Relaxed structures: Cmcm ZrSi(001) on I-43d Sc4C3(110)

4 cells of ZrSi(001) on 2 of Sc4C3(110), with [100] along [001]; the film is strained by +2.4% and −4.4% in the plane and +1.9% along its normal. The learned potential PET-MAD placed the film on the substrate, for up to three pairs of terminations. DFT then relaxed up to 6 Å on each side of the interface, with the rest of the substrate held and the rest of the film rigid, and the same atoms of each slab alone.

The interface (54 C, 72 Sc, 28 Si and 28 Zr atoms), relaxed in r2SCAN+rVV10:
182
Lattice="4.1534 5.8738 0 -8.3068 5.8738 0 0 0 50.4" pbc="T T F"
Sc -2.844 3.033 7.45
Sc -4.921 8.907 7.45
Sc -5.584 5.035 7.811
Sc 0.646 5.035 7.811
C -0.816 3.442 7.932
C -2.892 9.315 7.932
C -5.887 7.149 8.59
C 0.343 7.149 8.59
C -3.681 4.554 8.985
C 2.549 4.554 8.985
Sc -8.104 6.019 9.228
Sc -1.874 6.019 9.228
Sc 1.414 2.843 9.817
Sc -0.663 8.717 9.817
Sc -1.598 3.063 9.918
Sc -3.675 8.937 9.918
Sc -4.972 6.176 10.37
Sc 1.259 6.176 10.37
C -6.831 4.885 10.698
C -0.601 4.885 10.698
C -0.565 1.365 11.014
C -2.642 7.239 11.014
C -5.715 8.434 11.755
C 0.515 8.434 11.755
Sc -2.888 4.703 11.922
Sc -4.965 10.576 11.922
Sc 0.237 3.838 12.433
Sc -7.077 6.736 12.363
Sc -0.847 6.736 12.363
Sc -1.839 9.712 12.433
Sc -1.868 1.763 12.905
Sc -3.945 7.637 12.905
C -4.673 5.507 13.03
C 1.558 5.507 13.03
C -1.557 4.405 13.666
C -3.634 10.279 13.666
C 0.519 1.836 14.302
C -1.557 7.709 14.302
Sc -3.945 3.232 14.427
Sc 2.285 3.232 14.427
Sc -5.817 5.874 14.938
Sc -2.702 5.874 14.938
Sc 0.413 5.874 14.938
Sc 3.528 5.874 14.938
Sc -0.83 3.232 15.448
Sc -2.906 9.106 15.448
C -2.596 1.836 15.574
C -4.673 7.709 15.574
C -4.673 4.405 16.209
C 1.558 4.405 16.209
C -7.788 5.507 16.845
C -1.558 5.507 16.845
Sc 1.247 1.763 16.97
Sc -0.83 7.637 16.97
Sc -2.906 3.816 17.481
Sc -3.945 6.753 17.481
Sc 2.285 6.753 17.481
Sc -4.983 9.689 17.481
Sc -6.022 4.7 17.992
Sc 0.208 4.7 17.992
C -0.519 2.57 18.117
C -2.596 8.444 18.117
C -5.711 7.342 18.753
C 0.519 7.342 18.753
C -3.634 4.772 19.389
C 2.596 4.772 19.389
Sc 0.209 0.295 19.514
Sc -1.868 6.169 19.514
Sc -1.664 2.937 20.024
Sc 1.451 2.937 20.024
Sc -3.741 8.811 20.024
Sc -0.625 8.811 20.024
Sc -4.983 6.169 20.535
Sc 1.247 6.169 20.535
C -6.749 4.772 20.66
C -0.519 4.772 20.66
C -0.519 1.468 21.296
C -2.596 7.342 21.296
C -3.634 2.57 21.932
C -5.711 8.444 21.932
Sc -2.906 4.7 22.057
Sc 3.324 4.7 22.057
Sc 0.208 3.816 22.568
Sc -7.06 6.753 22.568
Sc -0.83 6.753 22.568
Sc -1.868 9.689 22.568
Sc -1.868 1.763 23.079
Sc -3.945 7.637 23.079
C -4.673 5.507 23.204
C 1.558 5.507 23.204
C -1.557 4.405 23.84
C -3.634 10.279 23.84
Sc 2.3 3.284 24.441
C 0.519 1.836 24.475
C -1.557 7.709 24.475
Sc -3.936 3.179 24.662
Sc -2.66 5.962 25.139
Sc -5.717 5.828 25.164
Sc 0.471 5.896 25.201
Sc 3.538 6.063 25.277
Sc -2.813 9.063 25.538
Sc -0.809 3.325 25.571
C -4.665 7.747 25.866
C -2.61 1.914 26.009
C 1.337 4.168 26.205
C -4.95 4.134 26.43
C -1.393 5.422 26.846
Sc -6.886 7.755 26.889
Sc -5.064 9.832 27.155
Sc -0.681 7.452 27.319
C -7.881 5.777 27.438
Sc -2.895 4.019 27.471
Sc 0.287 4.413 28.338
Sc -6.096 4.552 28.299
Sc -4.142 7.271 28.252
Sc -1.731 1.265 28.376
C -5.894 8.582 28.674
C 0.312 6.553 29.152
C -1.744 3.482 29.257
C -2.665 8.547 29.47
Sc -1.85 5.848 29.723
Sc -7.019 7.006 29.811
Sc -3.995 2.835 29.92
Sc -4.631 10.073 29.915
C -4.498 5.463 29.983
C -0.979 0.71 30.309
Zr -1.101 2.898 31.302
Zr 1.147 6.019 31.278
Si 1.713 3.239 31.512
Zr -4.13 7.394 31.523
Zr -6.177 4.415 31.552
Si -3.417 4.737 31.589
Si -1.349 7.566 31.705
Si -0.105 0.126 31.786
Si 0.541 4.076 33.415
Si -1.516 1.122 33.489
Zr -3.801 2.76 33.451
Si -4.634 5.552 33.497
Zr -1.74 5.672 33.5
Zr -6.899 7.2 33.534
Si -2.566 8.46 33.511
Zr -4.886 10.043 33.533
Si -0.25 0.226 35.398
Zr -1.056 3.003 35.383
Si 1.795 3.185 35.425
Zr -6.252 4.471 35.4
Si -3.371 4.63 35.401
Zr 1.017 5.93 35.386
Zr -4.18 7.41 35.403
Si -1.278 7.571 35.402
Si -1.517 1.116 37.305
Zr -3.813 2.749 37.304
Si 0.56 4.053 37.305
Si -4.632 5.521 37.305
Zr -1.736 5.686 37.304
Zr -6.928 7.154 37.304
Si -2.555 8.458 37.305
Zr -4.851 10.091 37.304
Si -0.25 0.225 39.198
Zr -1.077 3.012 39.194
Si 1.827 3.162 39.198
Zr -6.268 4.48 39.194
Si -3.365 4.63 39.198
Zr 1 5.949 39.194
Zr -4.192 7.417 39.194
Si -1.288 7.567 39.198
Si -1.496 1.106 41.088
Zr -3.808 2.739 41.124
Si 0.58 4.043 41.088
Si -4.611 5.512 41.088
Zr -1.731 5.676 41.124
Zr -6.923 7.144 41.124
Si -2.535 8.449 41.088
Zr -4.846 10.081 41.124
Zr -1.082 3.015 42.875
Zr -6.274 4.484 42.875
Zr 0.995 5.952 42.875
Zr -4.197 7.421 42.875
Si -0.381 0.314 43.064
Si 1.696 3.251 43.064
Si -3.496 4.719 43.064
Si -1.419 7.656 43.064

The strained slab of Cmcm ZrSi(001) alone (28 Si and 28 Zr atoms), relaxed in r2SCAN+rVV10:
56
Lattice="4.1534 5.8738 0 -8.3068 5.8738 0 0 0 25.6" pbc="T T F"
Si -0.357 0.267 7.018
Si 1.72 3.204 7.018
Si -3.472 4.673 7.018
Si -1.395 7.609 7.018
Zr -1.052 2.961 7.221
Zr -6.243 4.429 7.221
Zr 1.025 5.898 7.221
Zr -4.167 7.366 7.221
Zr -3.802 2.703 8.947
Zr -1.725 5.64 8.947
Zr -6.917 7.109 8.947
Zr -4.84 10.046 8.947
Si -1.489 1.067 9.006
Si 0.587 4.004 9.006
Si -4.604 5.473 9.006
Si -2.528 8.41 9.006
Si -0.223 0.174 10.893
Zr -1.041 2.952 10.899
Si 1.854 3.111 10.893
Zr -6.232 4.421 10.899
Si -3.338 4.579 10.893
Zr 1.036 5.889 10.899
Zr -4.156 7.358 10.899
Si -1.261 7.516 10.893
Si -1.497 1.069 12.801
Zr -3.794 2.701 12.801
Si 0.579 4.005 12.801
Si -4.612 5.474 12.801
Zr -1.717 5.638 12.801
Zr -6.909 7.106 12.801
Si -2.536 8.411 12.801
Zr -4.832 10.043 12.801
Si -0.23 0.177 14.695
Zr -1.057 2.964 14.69
Si 1.846 3.114 14.695
Zr -6.249 4.433 14.69
Si -3.345 4.583 14.695
Zr 1.02 5.901 14.69
Zr -4.172 7.369 14.69
Si -1.269 7.52 14.695
Si -1.477 1.059 16.584
Zr -3.788 2.691 16.621
Si 0.6 3.996 16.584
Si -4.592 5.464 16.584
Zr -1.711 5.628 16.621
Zr -6.903 7.096 16.621
Si -2.515 8.401 16.584
Zr -4.826 10.033 16.621
Zr -1.063 2.968 18.371
Zr -6.255 4.436 18.371
Zr 1.014 5.905 18.371
Zr -4.178 7.373 18.371
Si -0.362 0.266 18.56
Si 1.715 3.203 18.56
Si -3.477 4.671 18.56
Si -1.4 7.608 18.56

The interface (54 C, 72 Sc, 28 Si and 28 Zr atoms), relaxed in r2SCAN+rVV10:
182
Lattice="4.1534 5.8738 0 -8.3068 5.8738 0 0 0 50.4" pbc="T T F"
Sc 1.478 2.599 7.123
Sc -0.599 8.473 7.123
Sc -4.032 6.428 7.418
Sc 2.198 6.428 7.418
C -0.371 1.999 7.851
C -2.448 7.873 7.851
C -5.685 7.377 8.523
C 0.545 7.377 8.523
C -3.569 4.795 8.936
C 2.661 4.795 8.936
Sc -7.935 6.173 9.178
Sc -1.705 6.173 9.178
Sc -1.645 2.975 9.415
Sc -3.722 8.849 9.415
Sc 1.463 3.024 9.823
Sc -0.614 8.898 9.823
Sc -4.977 6.101 10.221
Sc 1.253 6.101 10.221
C -0.537 4.737 10.442
C -2.614 10.611 10.442
C -0.528 1.443 10.963
C -2.604 7.316 10.963
C -3.681 2.607 11.68
Sc -2.845 4.689 11.717
C -5.758 8.481 11.68
Sc -4.922 10.563 11.717
Sc -7.071 6.737 12.237
Sc -0.841 6.737 12.237
Sc 0.209 3.796 12.278
Sc -1.867 9.669 12.278
Sc -1.868 1.763 12.741
Sc -3.945 7.637 12.741
C -4.673 5.507 12.866
C 1.558 5.507 12.866
C -1.557 4.405 13.502
C -3.634 10.279 13.502
C 0.519 1.836 14.138
C -1.557 7.709 14.138
Sc -3.945 3.232 14.263
Sc 2.285 3.232 14.263
Sc -5.817 5.874 14.773
Sc -2.702 5.874 14.773
Sc 0.413 5.874 14.773
Sc 3.528 5.874 14.773
Sc -0.83 3.232 15.284
Sc -2.906 9.106 15.284
C -2.596 1.836 15.409
C -4.673 7.709 15.409
C -4.673 4.405 16.045
C 1.558 4.405 16.045
C -7.788 5.507 16.681
C -1.558 5.507 16.681
Sc 1.247 1.763 16.806
Sc -0.83 7.637 16.806
Sc -2.906 3.816 17.317
Sc -3.945 6.753 17.317
Sc 2.285 6.753 17.317
Sc -4.983 9.689 17.317
Sc -6.022 4.7 17.828
Sc 0.208 4.7 17.828
C -0.519 2.57 17.953
C -2.596 8.444 17.953
C -5.711 7.342 18.589
C 0.519 7.342 18.589
C -3.634 4.772 19.224
C 2.596 4.772 19.224
Sc 0.209 0.295 19.35
Sc -1.868 6.169 19.35
Sc -1.664 2.937 19.86
Sc 1.451 2.937 19.86
Sc -3.741 8.811 19.86
Sc -0.625 8.811 19.86
Sc -4.983 6.169 20.371
Sc 1.247 6.169 20.371
C -6.749 4.772 20.496
C -0.519 4.772 20.496
C -0.519 1.468 21.132
C -2.596 7.342 21.132
C -3.634 2.57 21.768
C -5.711 8.444 21.768
Sc -2.906 4.7 21.893
Sc 3.324 4.7 21.893
Sc 0.208 3.816 22.404
Sc -7.06 6.753 22.404
Sc -0.83 6.753 22.404
Sc -1.868 9.689 22.404
Sc -1.868 1.763 22.914
Sc -3.945 7.637 22.914
C -4.673 5.507 23.04
C 1.558 5.507 23.04
C -1.557 4.405 23.675
C -3.634 10.279 23.675
C 0.519 1.836 24.311
C -1.557 7.709 24.311
Sc -3.935 3.234 24.382
Sc -6.02 9.097 24.548
Sc -5.808 5.836 24.943
Sc 0.411 5.807 24.933
Sc -2.762 5.863 24.914
Sc 3.561 5.863 24.888
Sc -0.894 3.254 25.459
C 1.561 7.671 25.496
Sc -3.018 9.122 25.498
C -4.684 7.646 25.617
C -4.592 4.377 26.179
C 1.556 4.456 26.424
C -1.613 5.492 26.718
Sc -0.839 7.668 26.72
C -7.786 5.518 26.768
Sc 1.265 1.804 26.968
Sc 2.366 6.668 27.252
Sc -3.749 6.793 27.588
Sc -2.845 3.739 27.651
Sc -5.976 4.811 27.817
C -2.563 8.61 27.877
Sc -0.041 4.982 28.023
Sc -4.708 9.69 28.104
C -0.673 2.654 28.184
C 0.505 7.2 28.555
C -5.657 7.529 28.743
C -3.927 4.543 29.448
Sc -1.14 8.411 29.545
Sc 1.028 2.828 29.644
Sc 2.149 7.271 29.96
C 2.757 4.652 30.341
Sc -5.165 6.078 30.31
Zr -2.888 4.24 31.383
Si 1.639 5.281 31.732
Si -3.213 7.045 31.801
Zr -3.821 11.402 31.758
Si -0.315 2.436 31.871
Zr -5.611 8.607 31.93
Si -1.501 9.789 31.88
Zr -0.454 7.044 32.042
Zr -1.982 1.433 33.727
Si 0.941 1.567 33.732
Si -4.251 3.143 33.74
Zr -5.066 5.853 33.731
Si -2.211 5.947 33.712
Zr 0.107 4.36 33.757
Si 3.007 4.581 33.774
Zr -3.019 8.798 33.86
Si -0.35 2.486 35.655
Si -5.518 3.982 35.683
Zr -2.631 4.118 35.684
Si 1.733 5.44 35.669
Zr -7.83 5.601 35.684
Si -3.451 6.879 35.679
Zr -0.577 7.071 35.662
Zr -5.765 8.534 35.667
Zr -1.97 1.45 37.578
Si 0.917 1.602 37.579
Si -4.274 3.071 37.579
Zr 0.107 4.387 37.578
Si 2.994 4.539 37.579
Zr -5.085 5.855 37.578
Si -2.198 6.008 37.579
Zr -3.008 8.792 37.578
Si -0.345 2.5 39.472
Si -5.537 3.968 39.472
Zr -2.634 4.118 39.468
Si 1.731 5.437 39.472
Zr -7.826 5.586 39.468
Si -3.46 6.905 39.472
Zr -0.557 7.055 39.468
Zr -5.749 8.523 39.468
Zr -1.981 1.452 41.398
Si 0.901 1.618 41.362
Si -4.29 3.087 41.362
Zr 0.096 4.389 41.398
Si 2.978 4.555 41.362
Zr -5.096 5.857 41.398
Si -2.214 6.024 41.362
Zr -3.019 8.794 41.398
Zr -2.628 4.114 43.149
Zr -7.82 5.582 43.149
Zr -0.552 7.05 43.149
Zr -5.744 8.519 43.149
Si -0.218 2.406 43.338
Si -5.409 3.874 43.338
Si 1.859 5.343 43.338
Si -3.333 6.811 43.338
